Relaxed surfaces of MgAl2ZnTe2As2 (P-421m)

Miller indices refer to the conventional cell with roughly a = 6.0 Å, c = 12.0 Å. A slab's termination, or an adsorbate's site, needn't be the most stable one. Unless it was free, the lattice is the bulk crystal's, which may come from another functional.

A (001) slab (4 Al, 4 As, 2 Mg, 4 Te and 2 Zn atoms), relaxed in r2SCAN with the first 6 atoms held:
16
Lattice="5.9214 0 0 0 5.9214 0 0 0 24.8653" pbc="T T F"
As 4.459 1.498 11.188
As 1.463 4.423 11.188
Zn 2.961 0 12.41
Al 0 2.961 12.498
Te 1.482 1.479 14.137
Te 4.439 4.443 14.137
Al 2.961 0 6.515
Zn 0 2.961 8.028
As 1.622 1.338 8.43
As 4.299 4.583 8.43
Al 0 0 9.822
Al 2.961 2.961 9.822
Mg 0 0 15.93
Mg 2.961 2.961 15.93
Te 3.945 0.984 17.702
Te 1.977 4.937 17.702

A (102) slab (12 Al, 12 As, 6 Mg, 12 Te and 6 Zn atoms), relaxed in r2SCAN:
48
Lattice="5.9214 0 0 0 16.9916 0 0 0 25.5841" pbc="T T F"
Te 1.38 6.543 6.913
As 1.545 2.109 7.329
Te 1.587 11.314 7.311
As 1.568 15.227 7.628
Mg 0.34 8.921 7.739
Zn 0.505 4.209 7.775
Al 0.328 0.221 8.22
Al 0.268 13.346 8.281
Al 2.875 2.137 9.345
Mg 2.803 6.73 9.256
Te 4.303 4.405 9.357
Te 4.32 9.039 9.641
As 4.331 0.202 9.707
Zn 2.793 11.276 9.743
Al 2.895 15.166 9.714
As 4.363 13.165 9.834
Zn 5.852 0.057 11.648
Te 1.418 2.334 11.604
Mg 5.815 4.633 11.664
Te 1.411 6.944 11.685
As 1.371 11.095 11.748
As 1.425 15.108 11.752
Al 5.819 9.139 11.866
Al 5.838 13.116 11.852
Al 2.878 11.033 13.732
Al 2.858 15.01 13.719
As 4.386 9.041 13.832
As 4.332 13.054 13.836
Te 4.372 0.213 13.899
Mg 2.855 2.524 13.92
Zn 2.891 7.1 13.936
Te 4.379 4.823 13.98
As 1.402 10.984 15.75
Zn 5.754 12.873 15.841
As 1.37 6.955 15.877
Al 5.856 8.983 15.87
Te 1.36 15.109 15.943
Te 1.342 2.753 16.227
Al 5.836 5.02 16.239
Mg 5.764 0.427 16.328
Al 3.228 10.803 17.303
Al 3.289 6.936 17.364
Zn 3.466 2.949 17.809
Mg 3.301 15.227 17.845
As 4.528 8.922 17.957
As 4.506 5.048 18.255
Te 4.548 12.835 18.273
Te 4.341 0.614 18.671

A (110) slab (12 Al, 12 As, 6 Mg, 12 Te and 6 Zn atoms), relaxed in r2SCAN with the first 16 atoms held:
48
Lattice="8.3741 0 0 0 12.1845 0 0 0 24.8128" pbc="T T F"
As 6.281 7.451 11.347
Mg 0 0 11.372
Mg 4.187 0 11.372
Te 2.094 1.784 11.375
Te 6.281 1.784 11.37
Al 0 6.092 11.372
Al 4.187 6.092 11.372
As 2.094 7.451 11.397
Al 6.281 3.423 13.466
Zn 2.094 3.511 13.466
As 4.212 4.733 13.466
As 8.349 4.733 13.466
Zn 6.281 8.673 13.466
Al 2.094 8.761 13.466
Te 4.19 10.4 13.466
Te 8.372 10.4 13.466
Te 6.281 2.034 6.787
Te 2.094 1.99 6.98
As 2.094 7.573 7.004
As 6.281 7.573 7.151
Mg 4.262 0.475 7.551
Mg 8.3 0.475 7.551
Al 0.051 6.482 7.771
Al 4.137 6.482 7.771
Zn 6.281 3.391 9.092
Al 2.094 3.397 9.216
Zn 2.094 8.618 9.228
Te 0.013 10.449 9.182
Te 4.174 10.449 9.182
Al 6.281 8.78 9.26
As 0.001 4.654 9.36
As 4.186 4.654 9.36
As 2.094 7.416 15.462
As 6.281 7.393 15.522
Te 2.094 1.7 15.608
Te 6.281 1.721 15.57
Al 0.013 6.039 15.593
Al 4.174 6.039 15.593
Mg 4.193 12.106 15.716
Mg 8.368 12.106 15.716
Zn 2.094 9.133 17.086
Al 6.281 9.157 17.098
Al 2.094 3.849 17.18
Zn 6.281 3.868 17.231
As 0.027 4.907 17.742
As 4.16 4.907 17.742
Te 4.204 10.414 17.991
Te 8.357 10.414 17.991

A (100) slab (8 Al, 8 As, 4 Mg, 8 Te and 4 Zn atoms), relaxed in r2SCAN:
32
Lattice="5.9214 0 0 0 12.1845 0 0 0 29.1234" pbc="T T F"
Te 4.111 10.407 8.356
Zn 0.051 8.758 8.509
As 1.618 7.114 8.78
Al 2.937 8.679 10.111
Mg 5.499 11.825 10.3
Al 0.409 6.332 10.749
Te 4.465 1.911 11.295
Te 1.535 10.432 11.584
As 1.633 4.526 11.674
As 4.393 7.469 11.68
Mg 3.062 0.209 12.953
Al 5.911 3.388 13.041
Al 2.921 6.021 13.154
Zn 5.899 8.762 13.165
As 4.469 4.679 14.547
Te 4.383 10.495 14.538
Te 1.422 1.689 14.585
As 1.509 7.506 14.576
Zn 2.939 3.422 15.958
Al 5.882 6.163 15.97
Al 2.95 8.796 16.083
Mg 0.102 11.976 16.171
As 1.432 4.715 17.443
As 4.594 7.658 17.45
Te 4.496 1.753 17.539
Te 1.504 10.274 17.828
Al 3.37 5.852 18.374
Mg 2.538 0.36 18.824
Al 5.898 3.506 19.013
As 4.579 5.071 20.344
Zn 3.012 3.427 20.615
Te 1.151 1.778 20.768
